Relaxed point defects in In7Ir8K15O30 (C2/m)

Each is one defect in a periodic cell, named by the atoms that it adds and removes. Nearby atoms may have rearranged, and its site needn't be the most stable one. Unless it was free, the lattice is the bulk crystal's, which may come from another functional.

In in place of one K atom (In8Ir8K14O30, charge +2), loosely relaxed in r2SCAN:
60
Lattice="7.5795 0 -5.821 0.9461 8.232 5.8201 0.9461 -8.232 5.8201" pbc="T T T"
K 6.754 -1.697 -2.932
K 6.754 1.696 -2.934
O 4.597 -1.524 -1.329
O 2.121 -0.001 -1.264
O 4.6 1.522 -1.326
O 7.654 -3.302 -0.977
O 7.681 -0.001 -1.009
O 7.65 3.301 -0.981
Ir 2.851 -1.628 -0.142
In 5.713 0 -0.086
Ir 2.852 1.627 -0.142
In 5.694 -3.318 -0.016
In 5.694 3.316 -0.015
O 3.747 -0.001 0.843
O 1.019 -1.68 0.914
O 1.022 1.676 0.915
O 6.682 -4.991 1.026
O 3.757 -3.169 0.987
O 6.663 -1.65 0.99
O 6.664 1.648 0.992
O 3.757 3.167 0.986
O 6.683 4.99 1.026
K 4.74 -4.812 2.908
K 1.859 -3.273 2.892
K 7.619 -3.273 2.919
K 4.739 -1.573 2.906
K 1.937 -0.001 2.863
K 7.542 -0.001 2.948
K 4.74 1.572 2.905
K 1.859 3.271 2.892
K 7.619 3.272 2.92
K 4.738 4.81 2.902
In 4.739 8.231 2.905
O 2.795 -4.991 4.783
O 5.721 -3.169 4.824
O 2.814 -1.65 4.819
O 2.815 1.648 4.821
O 5.72 3.169 4.824
O 2.795 4.99 4.784
O 8.456 -1.678 4.897
O 8.458 1.677 4.895
O 5.731 0 4.966
Ir 0.948 -4.95 5.816
In 3.783 -3.318 5.825
Ir 0.949 -1.655 5.816
Ir 0.948 1.655 5.815
In 3.783 3.317 5.826
Ir 0.951 4.945 5.816
In 0.949 8.231 5.816
In 3.766 -0.001 5.896
Ir 6.625 -1.628 5.952
Ir 6.627 1.625 5.952
O 1.827 -3.302 6.79
O 1.798 -0.001 6.818
O 1.823 3.299 6.79
O 4.877 -1.525 7.136
O 7.358 -0.001 7.073
O 4.88 1.523 7.139
K 2.723 -1.698 8.744
K 2.724 1.695 8.743

In in place of one K atom (In8Ir8K14O30, charge +1, atomic moments summing to 0.9 μB), loosely relaxed in r2SCAN:
60
Lattice="7.5795 0 -5.821 0.9461 8.232 5.8201 0.9461 -8.232 5.8201" pbc="T T T"
K 6.693 -1.679 -2.934
K 6.692 1.678 -2.934
O 4.654 -1.631 -1.111
O 2.018 0.001 -1.057
O 4.652 1.626 -1.109
O 7.652 -3.29 -0.977
O 7.656 -0.001 -0.998
O 7.649 3.288 -0.977
In 5.688 -3.3 0.001
Ir 2.844 -1.641 -0.035
In 5.705 -0.002 -0.016
Ir 2.842 1.639 -0.034
In 5.688 3.297 0.002
O 3.733 -0.002 0.944
O 6.669 -5.002 0.991
O 3.749 -3.211 1.038
O 0.99 -1.701 0.959
O 6.699 -1.651 1.044
O 6.699 1.648 1.044
O 0.993 1.699 0.962
O 3.747 3.21 1.038
O 6.669 5.001 0.991
K 4.74 -4.896 2.906
K 1.848 -3.296 2.902
K 7.63 -3.297 2.907
K 4.738 -1.595 2.905
K 1.891 -0.001 2.871
K 7.587 -0.001 2.939
K 4.739 1.594 2.905
K 1.847 3.295 2.903
K 7.63 3.294 2.908
K 4.739 4.895 2.903
O 2.809 -5.002 4.818
O 5.731 -3.211 4.773
O 8.486 -1.701 4.848
O 2.779 -1.65 4.766
O 2.779 1.649 4.766
O 5.729 3.209 4.772
O 2.809 5 4.818
O 5.745 0 4.866
O 8.488 1.699 4.851
Ir 0.949 -4.941 5.816
In 3.789 -3.299 5.808
Ir 0.949 -1.647 5.816
Ir 6.636 -1.64 5.844
In 3.773 0 5.827
Ir 0.949 1.647 5.816
Ir 6.633 1.639 5.845
In 3.789 3.298 5.808
Ir 0.949 4.938 5.815
In 0.949 8.231 5.816
O 1.828 -3.29 6.787
O 1.822 -0.001 6.808
O 1.826 3.288 6.788
O 4.826 -1.627 6.919
O 7.46 -0.002 6.868
O 4.823 1.629 6.92
K 2.786 -1.679 8.745
In 5.685 -0.001 8.725
K 2.784 1.676 8.744

One K vacancy (In14Ir16K29O60, charge -1), loosely relaxed in r2SCAN:
119
Lattice="1.8922 0 11.6402 8.5256 -8.232 -0.0009 8.5256 8.232 -0.0009" pbc="T T T"
In 5.674 -3.312 0.035
In 11.366 -3.287 -0.002
Ir 8.526 -1.642 0
Ir 14.216 -1.645 0.006
In 0.002 0.003 0
In 5.694 -0.009 0.01
In 11.362 0.009 -0.002
Ir 8.528 1.646 -0.001
In 5.685 3.291 0.027
In 11.396 3.291 0.009
O 6.67 -5.014 0.931
O 9.498 -6.52 0.975
O 9.398 -3.286 0.979
O 3.739 -3.205 1.01
O 3.722 -0.007 0.97
O 9.415 0.008 0.997
O 15.094 -0.001 0.99
O 12.399 1.658 1.01
O 9.416 3.283 0.971
O 6.668 4.999 0.999
O 9.516 6.518 0.975
O 6.708 -1.646 1.078
O 12.369 -1.649 1.064
O 6.704 1.645 1.081
O 3.75 3.226 1.074
K 7.45 -6.506 2.878
K 10.337 -4.936 2.904
K 7.531 -3.361 2.911
K 13.261 -3.264 2.909
K 4.735 -1.721 2.91
K 10.376 -1.656 2.933
K 1.854 0.002 2.867
K 13.261 0.12 2.909
K 4.736 1.575 2.91
K 10.547 1.726 2.941
K 7.66 3.296 2.915
K 10.466 4.87 2.907
K 7.62 6.576 2.886
K 7.617 0.002 2.953
O 2.762 -1.647 4.741
O 2.767 1.645 4.739
O 5.722 3.226 4.745
O 8.581 -4.949 4.848
O 5.731 -3.206 4.81
O 11.329 -3.233 4.819
O 8.48 -1.714 4.844
O 14.153 -1.649 4.755
O 5.749 -0.007 4.85
O 11.427 -0.001 4.827
O 17.107 0.008 4.821
O 8.499 1.712 4.843
O 14.123 1.658 4.808
O 8.598 4.946 4.84
O 11.326 3.218 4.889
Ir 9.469 -6.586 5.819
In 6.601 -4.941 5.81
In 12.312 -4.941 5.792
Ir 9.465 -3.299 5.822
Ir 12.306 -1.644 5.812
In 3.777 -0.009 5.81
In 9.469 0.003 5.82
In 15.16 0.01 5.82
Ir 6.636 1.642 5.828
Ir 9.468 3.297 5.844
In 6.63 4.945 5.821
In 12.322 4.92 5.784
Ir 9.47 6.59 5.819
Ir 6.637 -1.635 5.855
Ir 12.299 1.636 5.852
O 10.361 -4.947 6.793
O 7.609 -3.236 6.821
O 10.45 -1.71 6.803
O 1.832 0.002 6.812
O 7.524 0.019 6.845
O 13.199 -0.023 6.813
O 10.427 1.702 6.835
O 7.587 3.239 6.817
O 10.356 4.958 6.801
O 13.224 -3.236 6.876
O 4.777 -1.653 6.885
O 16.171 -1.648 6.893
O 4.785 1.658 6.87
O 16.179 1.652 6.895
O 13.216 3.224 6.912
K 11.345 -6.563 8.74
K 8.577 -4.926 8.727
K 5.682 -3.286 8.729
K 11.313 -3.3 8.722
K 8.547 -1.662 8.712
K 14.207 -1.615 8.729
K 5.681 0.001 8.73
K 11.34 0.002 8.696
K 14.207 1.595 8.729
K 8.544 1.669 8.719
K 5.681 3.281 8.73
K 11.312 3.306 8.731
K 8.575 4.932 8.737
K 11.342 6.57 8.748
K 17.075 0.002 8.762
O 15.198 3.224 10.546
O 9.463 -6.53 10.623
O 12.301 -4.993 10.643
O 15.19 -3.236 10.582
O 6.585 -1.653 10.575
O 12.243 -1.648 10.565
O 3.839 0.019 10.615
O 9.531 0.002 10.648
O 15.216 -0.023 10.645
O 6.579 1.659 10.59
O 12.236 1.652 10.563
O 12.28 4.995 10.637
O 9.532 -3.274 10.658
O 9.528 3.285 10.666
O 9.438 6.523 10.656
Ir 10.419 -4.935 11.615
Ir 4.726 -1.635 11.605
Ir 4.727 1.642 11.632
Ir 16.116 1.637 11.607
Ir 10.424 4.933 11.637
